Relaxed crystal structures

Zr36CoAl17C18 (Amm2), relaxed in r2SCAN:
{"group": "Amm2", "cell": {"a": 14.547, "b": 9.957, "c": 17.243}, "sites": [["Zr", "4c", 0.1579, 0, 0], ["Zr", "4c", 0.1605, 0, 0.3329], ["Zr", "4c", 0.1633, 0, 0.6665], ["Zr", "4c", 0.3349, 0, 0.1108], ["Zr", "4c", 0.3371, 0, 0.444], ["Zr", "4c", 0.3371, 0, 0.778], ["Zr", "8f", 0.1609, 0.1659, 0.1671], ["Zr", "8f", 0.1638, 0.1653, 0.4999], ["Zr", "8f", 0.1641, 0.1661, 0.8331], ["Zr", "8f", 0.3364, 0.1664, 0.2776], ["Zr", "8f", 0.3358, 0.166, 0.9449], ["Zr", "8f", 0.3365, 0.1677, 0.6111], ["Co", "2a", 0, 0, 0.1773], ["Al", "2a", 0, 0, 0.4523], ["Al", "2a", 0, 0, 0.7756], ["Al", "2b", 0.5, 0, 0.0013], ["Al", "2b", 0.5, 0, 0.3324], ["Al", "2b", 0.5, 0, 0.6665], ["Al", "4d", 0, 0.1652, 0.6107], ["Al", "4d", 0, 0.1813, 0.2779], ["Al", "4d", 0, 0.201, 0.9327], ["Al", "4e", 0.5, 0.1643, 0.165], ["Al", "4e", 0.5, 0.1662, 0.8347], ["Al", "4e", 0.5, 0.1703, 0.5004], ["C", "4c", 0.2482, 0, 0.8903], ["C", "4c", 0.2499, 0, 0.2224], ["C", "4c", 0.2512, 0, 0.5558], ["C", "8f", 0.2472, 0.1653, 0.0553], ["C", "8f", 0.2504, 0.1661, 0.3886], ["C", "8f", 0.2503, 0.167, 0.722]]}

Zr36IrAl17C18 (Amm2), relaxed in r2SCAN:
{"group": "Amm2", "cell": {"a": 14.536, "b": 9.955, "c": 17.237}, "sites": [["Zr", "4c", 0.1563, 0, 0], ["Zr", "4c", 0.1601, 0, 0.3322], ["Zr", "4c", 0.1626, 0, 0.6655], ["Zr", "4c", 0.3345, 0, 0.1103], ["Zr", "4c", 0.3377, 0, 0.4432], ["Zr", "4c", 0.3369, 0, 0.7774], ["Zr", "8f", 0.1596, 0.1653, 0.1664], ["Zr", "8f", 0.1644, 0.1648, 0.4991], ["Zr", "8f", 0.164, 0.166, 0.8326], ["Zr", "8f", 0.3363, 0.1665, 0.2769], ["Zr", "8f", 0.3356, 0.1657, 0.9445], ["Zr", "8f", 0.3364, 0.1678, 0.6107], ["Ir", "2a", 0, 0, 0.1766], ["Al", "2a", 0, 0, 0.4538], ["Al", "2a", 0, 0, 0.776], ["Al", "2b", 0.5, 0, 0.0012], ["Al", "2b", 0.5, 0, 0.331], ["Al", "2b", 0.5, 0, 0.6661], ["Al", "4d", 0, 0.1688, 0.6061], ["Al", "4d", 0, 0.1827, 0.2783], ["Al", "4d", 0, 0.2049, 0.9319], ["Al", "4e", 0.5, 0.1638, 0.1638], ["Al", "4e", 0.5, 0.1657, 0.8346], ["Al", "4e", 0.5, 0.1719, 0.5001], ["C", "4c", 0.2477, 0, 0.89], ["C", "4c", 0.2501, 0, 0.2217], ["C", "4c", 0.2516, 0, 0.5552], ["C", "8f", 0.2467, 0.165, 0.0548], ["C", "8f", 0.2508, 0.1659, 0.3878], ["C", "8f", 0.2501, 0.1666, 0.7214]]}

Zr36IrAl17C18 (P-6m2), relaxed in r2SCAN:
{"group": "P-6m2", "cell": {"a": 9.943, "c": 14.521}, "sites": [["Ir", "1a", 0, 0, 0], ["Al", "6l", 0.3384, 0.0182, 0], ["Al", "1c", "1/3", "2/3", 0], ["Al", "1e", "2/3", "1/3", 0], ["Al", "3k", 0.1111, 0.8889, 0.5], ["Al", "3k", 0.4403, 0.5597, 0.5], ["Al", "3k", 0.7849, 0.2151, 0.5], ["Zr", "6n", 0.1091, 0.8909, 0.1577], ["Zr", "6n", 0.4458, 0.5542, 0.1601], ["Zr", "6n", 0.7765, 0.2235, 0.165], ["C", "6n", 0.2217, 0.7783, 0.2462], ["C", "6n", 0.5554, 0.4446, 0.2519], ["C", "6n", 0.8894, 0.1106, 0.2486], ["Zr", "2g", 0, 0, 0.3362], ["Zr", "2h", "1/3", "2/3", 0.3332], ["Zr", "2i", "2/3", "1/3", 0.3404], ["Zr", "12o", 0.3316, -0.0017, 0.3359]]}

Zr36Al17SiC18 (P-6m2), relaxed in r2SCAN:
{"group": "P-6m2", "cell": {"a": 9.96, "c": 14.514}, "sites": [["Si", "1a", 0, 0, 0], ["Al", "6l", 0.347, 0.0077, 0], ["Al", "1c", "1/3", "2/3", 0], ["Al", "1e", "2/3", "1/3", 0], ["Al", "3k", 0.1083, 0.8917, 0.5], ["Al", "3k", 0.4449, 0.5551, 0.5], ["Al", "3k", 0.7806, 0.2194, 0.5], ["Zr", "6n", 0.111, 0.889, 0.1587], ["Zr", "6n", 0.4447, 0.5553, 0.1626], ["Zr", "6n", 0.7768, 0.2232, 0.1632], ["C", "6n", 0.2219, 0.7781, 0.2487], ["C", "6n", 0.5554, 0.4446, 0.2509], ["C", "6n", 0.8893, 0.1107, 0.2469], ["Zr", "2g", 0, 0, 0.3338], ["Zr", "2h", "1/3", "2/3", 0.3359], ["Zr", "2i", "2/3", "1/3", 0.3381], ["Zr", "12o", 0.332, -0.0003, 0.3359]]}

Zr36BeAl17C18 (P-6m2), relaxed in r2SCAN:
{"group": "P-6m2", "cell": {"a": 9.952, "c": 14.564}, "sites": [["Be", "1a", 0, 0, 0], ["Al", "6l", 0.3404, 0.0043, 0], ["Al", "1c", "1/3", "2/3", 0], ["Al", "1e", "2/3", "1/3", 0], ["Al", "3k", 0.1101, 0.8899, 0.5], ["Al", "3k", 0.4438, 0.5562, 0.5], ["Al", "3k", 0.7799, 0.2201, 0.5], ["Zr", "6n", 0.1103, 0.8897, 0.1608], ["Zr", "6n", 0.4446, 0.5554, 0.163], ["Zr", "6n", 0.7773, 0.2227, 0.1636], ["C", "6n", 0.2217, 0.7783, 0.2489], ["C", "6n", 0.5555, 0.4445, 0.2506], ["C", "6n", 0.889, 0.111, 0.2486], ["Zr", "2g", 0, 0, 0.3355], ["Zr", "2h", "1/3", "2/3", 0.336], ["Zr", "2i", "2/3", "1/3", 0.3376], ["Zr", "12o", 0.3325, -0.0004, 0.3362]]}

Zr36WAl17C18 (P-6m2), relaxed in r2SCAN:
{"group": "P-6m2", "cell": {"a": 9.939, "c": 14.557}, "sites": [["W", "1a", 0, 0, 0], ["Al", "6l", 0.3199, 0.0023, 0], ["Al", "1c", "1/3", "2/3", 0], ["Al", "1e", "2/3", "1/3", 0], ["Al", "3k", 0.1161, 0.8839, 0.5], ["Al", "3k", 0.4418, 0.5582, 0.5], ["Al", "3k", 0.7778, 0.2222, 0.5], ["Zr", "6n", 0.1091, 0.8909, 0.1613], ["Zr", "6n", 0.4451, 0.5549, 0.1605], ["Zr", "6n", 0.7785, 0.2215, 0.1626], ["C", "6n", 0.2222, 0.7778, 0.2482], ["C", "6n", 0.5556, 0.4444, 0.249], ["C", "6n", 0.8892, 0.1108, 0.2525], ["Zr", "2g", 0, 0, 0.3399], ["Zr", "2h", "1/3", "2/3", 0.3349], ["Zr", "2i", "2/3", "1/3", 0.3362], ["Zr", "12o", 0.3337, -0.0006, 0.3363]]}

Zr36WAl17C18 (P-6m2), relaxed in PBEsol:
{"group": "P-6m2", "cell": {"a": 9.847, "c": 14.462}, "sites": [["W", "1a", 0, 0, 0], ["Al", "6l", 0.3265, 0.0044, 0], ["Al", "1c", "1/3", "2/3", 0], ["Al", "1e", "2/3", "1/3", 0], ["Al", "3k", 0.1131, 0.8869, 0.5], ["Al", "3k", 0.4425, 0.5575, 0.5], ["Al", "3k", 0.7791, 0.2209, 0.5], ["Zr", "6n", 0.1096, 0.8904, 0.1597], ["Zr", "6n", 0.4453, 0.5547, 0.1608], ["Zr", "6n", 0.7781, 0.2219, 0.163], ["C", "6n", 0.2219, 0.7781, 0.2479], ["C", "6n", 0.5556, 0.4444, 0.2496], ["C", "6n", 0.8893, 0.1107, 0.251], ["Zr", "2g", 0, 0, 0.3378], ["Zr", "2h", "1/3", "2/3", 0.3345], ["Zr", "2i", "2/3", "1/3", 0.3367], ["Zr", "12o", 0.3331, -0.0006, 0.3359]]}

Zr32WAl15C16 (P63/mmc), relaxed in r2SCAN:
{"group": "P6_3/mmc", "cell": {"a": 13.243, "c": 14.563}, "sites": [["W", "2c", "1/3", "2/3", 0.25], ["Al", "12j", 0.5769, 0.6648, 0.25], ["Al", "6h", 0.0843, 0.1686, 0.25], ["Al", "6h", 0.5746, 0.1492, 0.25], ["Al", "6h", 0.8343, 0.6686, 0.25], ["Zr", "4f", "1/3", "2/3", 0.5918], ["Zr", "12k", 0.0831, 0.1662, 0.5868], ["Zr", "12k", 0.5849, 0.1698, 0.5882], ["Zr", "12k", 0.8327, 0.6654, 0.5872], ["Zr", "24l", 0.5839, 0.6659, 0.5871], ["C", "2a", 0, 0, 0], ["C", "6g", 0.5, 0, 0], ["C", "12i", 0.2499, 0, 0], ["C", "12k", 0.2503, 0.5006, -0.0034]]}

Zr28WAl13C14 (P-6), relaxed in r2SCAN:
{"group": "P-6", "cell": {"a": 8.76, "c": 14.562}, "sites": [["W", "1a", 0, 0, 0], ["Al", "3j", 0.2715, 0.8668, 0], ["Al", "3j", 0.7177, 0.1341, 0], ["Al", "1d", "1/3", "2/3", 0.5], ["Al", "3k", 0.2011, 0.2532, 0.5], ["Al", "3k", 0.6199, 0.5236, 0.5], ["Zr", "2h", "1/3", "2/3", 0.1598], ["Zr", "6l", 0.1868, 0.2331, 0.1617], ["Zr", "6l", 0.6191, 0.5246, 0.1616], ["C", "2i", "2/3", "1/3", 0.2483], ["C", "6l", 0.8096, 0.7621, 0.2523], ["C", "6l", 0.3804, 0.4762, 0.2485], ["Zr", "2g", 0, 0, 0.3405], ["Zr", "6l", 0.2864, 0.8566, 0.336], ["Zr", "6l", 0.7136, 0.1428, 0.3361]]}

Zr36ReAl17C18 (P-6m2), relaxed in r2SCAN:
{"group": "P-6m2", "cell": {"a": 9.938, "c": 14.534}, "sites": [["Re", "1a", 0, 0, 0], ["Al", "6l", 0.3243, 0.0087, 0], ["Al", "1c", "1/3", "2/3", 0], ["Al", "1e", "2/3", "1/3", 0], ["Al", "3k", 0.1143, 0.8857, 0.5], ["Al", "3k", 0.4409, 0.5591, 0.5], ["Al", "3k", 0.7804, 0.2196, 0.5], ["Zr", "6n", 0.1086, 0.8914, 0.1592], ["Zr", "6n", 0.4456, 0.5544, 0.1598], ["Zr", "6n", 0.7776, 0.2224, 0.1636], ["C", "6n", 0.222, 0.778, 0.2471], ["C", "6n", 0.5554, 0.4446, 0.25], ["C", "6n", 0.8893, 0.1107, 0.251], ["Zr", "2g", 0, 0, 0.3387], ["Zr", "2h", "1/3", "2/3", 0.3338], ["Zr", "2i", "2/3", "1/3", 0.338], ["Zr", "12o", 0.3328, -0.0012, 0.3361]]}

Zr35TaReAl17C18 (P3m1), relaxed in r2SCAN:
{"group": "P3m1", "cell": {"a": 9.919, "c": 14.503}, "sites": [["Re", "1a", 0, 0, 0.0001], ["Al", "6e", 0.3284, 0.01, 0], ["Al", "1b", "1/3", "2/3", -0.0001], ["Al", "1c", "2/3", "1/3", 0.0012], ["Al", "3d", 0.1025, 0.8975, 0.4965], ["Al", "3d", 0.4414, 0.5586, 0.4995], ["Al", "3d", 0.7782, 0.2218, 0.5001], ["Zr", "3d", 0.1091, 0.8909, 0.1579], ["Zr", "3d", 0.4455, 0.5545, 0.1608], ["Zr", "3d", 0.7784, 0.2216, 0.165], ["C", "3d", 0.2218, 0.7782, 0.2478], ["C", "3d", 0.5551, 0.4449, 0.2515], ["C", "3d", 0.892, 0.108, 0.2521], ["Ta", "1a", 0, 0, 0.3301], ["Zr", "1b", "1/3", "2/3", 0.3346], ["Zr", "1c", "2/3", "1/3", 0.3385], ["Zr", "6e", 0.3309, -0.0015, 0.3376], ["Zr", "3d", 0.1091, 0.8909, 0.8416], ["Zr", "3d", 0.4456, 0.5544, 0.8391], ["Zr", "3d", 0.7774, 0.2226, 0.8359], ["C", "3d", 0.2219, 0.7781, 0.7517], ["C", "3d", 0.5551, 0.4449, 0.7487], ["C", "3d", 0.8889, 0.1111, 0.7496], ["Zr", "1a", 0, 0, 0.6644], ["Zr", "1b", "1/3", "2/3", 0.6653], ["Zr", "1c", "2/3", "1/3", 0.6616], ["Zr", "6e", 0.332, -0.001, 0.6623]]}

Zr35WReAl17C18 (P3m1), relaxed in r2SCAN:
{"group": "P3m1", "cell": {"a": 9.913, "c": 14.477}, "sites": [["Re", "1a", 0, 0, 0.0015], ["Al", "6e", 0.3195, 0.0073, 0.0001], ["Al", "1b", "1/3", "2/3", -0.0001], ["Al", "1c", "2/3", "1/3", 0.0001], ["Al", "3d", 0.1108, 0.8892, 0.5002], ["Al", "3d", 0.4318, 0.5682, 0.4943], ["Al", "3d", 0.7797, 0.2203, 0.4991], ["Zr", "3d", 0.1095, 0.8905, 0.1622], ["Zr", "3d", 0.4459, 0.5541, 0.1598], ["Zr", "3d", 0.7779, 0.2221, 0.1644], ["C", "3d", 0.2262, 0.7738, 0.2496], ["C", "3d", 0.5551, 0.4449, 0.2505], ["C", "3d", 0.8887, 0.1113, 0.2531], ["Zr", "1a", 0, 0, 0.3398], ["W", "1b", "1/3", "2/3", 0.3239], ["Zr", "1c", "2/3", "1/3", 0.339], ["Zr", "6e", 0.3335, -0.0025, 0.3385], ["Zr", "3d", 0.1086, 0.8914, 0.839], ["Zr", "3d", 0.4459, 0.5541, 0.84], ["Zr", "3d", 0.7779, 0.2221, 0.8356], ["C", "3d", 0.2219, 0.7781, 0.7523], ["C", "3d", 0.5554, 0.4446, 0.7488], ["C", "3d", 0.8887, 0.1113, 0.7474], ["Zr", "1a", 0, 0, 0.6604], ["Zr", "1b", "1/3", "2/3", 0.6673], ["Zr", "1c", "2/3", "1/3", 0.6611], ["Zr", "6e", 0.3328, -0.0018, 0.6614]]}

Zr36TiAl17C18 (P-6m2), relaxed in r2SCAN:
{"group": "P-6m2", "cell": {"a": 9.949, "c": 14.606}, "sites": [["Ti", "1a", 0, 0, 0], ["Al", "6l", 0.321, -0.0049, 0], ["Al", "1c", "1/3", "2/3", 0], ["Al", "1e", "2/3", "1/3", 0], ["Al", "3k", 0.1155, 0.8845, 0.5], ["Al", "3k", 0.4435, 0.5565, 0.5], ["Al", "3k", 0.7757, 0.2243, 0.5], ["Zr", "6n", 0.1109, 0.8891, 0.165], ["Zr", "6n", 0.4444, 0.5556, 0.1625], ["Zr", "6n", 0.779, 0.221, 0.1624], ["C", "6n", 0.2223, 0.7777, 0.2502], ["C", "6n", 0.5557, 0.4443, 0.2487], ["C", "6n", 0.8889, 0.1111, 0.253], ["Zr", "2g", 0, 0, 0.3397], ["Zr", "2h", "1/3", "2/3", 0.3367], ["Zr", "2i", "2/3", "1/3", 0.335], ["Zr", "12o", 0.3345, 0.0002, 0.3369]]}

Zr36ReAl17C18 (Amm2), relaxed in r2SCAN:
{"group": "Amm2", "cell": {"a": 14.606, "b": 9.927, "c": 17.233}, "sites": [["Zr", "4c", 0.1561, 0, 0], ["Zr", "4c", 0.1573, 0, 0.3302], ["Zr", "4c", 0.1594, 0, 0.6639], ["Zr", "4c", 0.3376, 0, 0.1089], ["Zr", "4c", 0.3371, 0, 0.4416], ["Zr", "4c", 0.3368, 0, 0.7755], ["Zr", "8f", 0.164, 0.1627, 0.165], ["Zr", "8f", 0.1667, 0.1665, 0.4977], ["Zr", "8f", 0.166, 0.1663, 0.8312], ["Zr", "8f", 0.337, 0.1669, 0.2761], ["Zr", "8f", 0.3365, 0.1656, 0.9426], ["Zr", "8f", 0.3364, 0.1671, 0.6096], ["Re", "2a", 0, 0, 0.1642], ["Al", "2a", 0, 0, 0.5003], ["Al", "2a", 0, 0, 0.8044], ["Al", "2b", 0.5, 0, -0.0029], ["Al", "2b", 0.5, 0, 0.3309], ["Al", "2b", 0.5, 0, 0.6656], ["Al", "4d", 0, 0.2655, 0.5811], ["Al", "4d", 0, 0.2064, 0.261], ["Al", "4d", 0, 0.2319, 0.9193], ["Al", "4e", 0.5, 0.1677, 0.1644], ["Al", "4e", 0.5, 0.164, 0.8321], ["Al", "4e", 0.5, 0.1694, 0.4986], ["C", "4c", 0.2492, 0, 0.8885], ["C", "4c", 0.2529, 0, 0.2214], ["C", "4c", 0.252, 0, 0.5548], ["C", "8f", 0.2505, 0.164, 0.0529], ["C", "8f", 0.251, 0.1652, 0.3862], ["C", "8f", 0.2503, 0.1644, 0.7194]]}
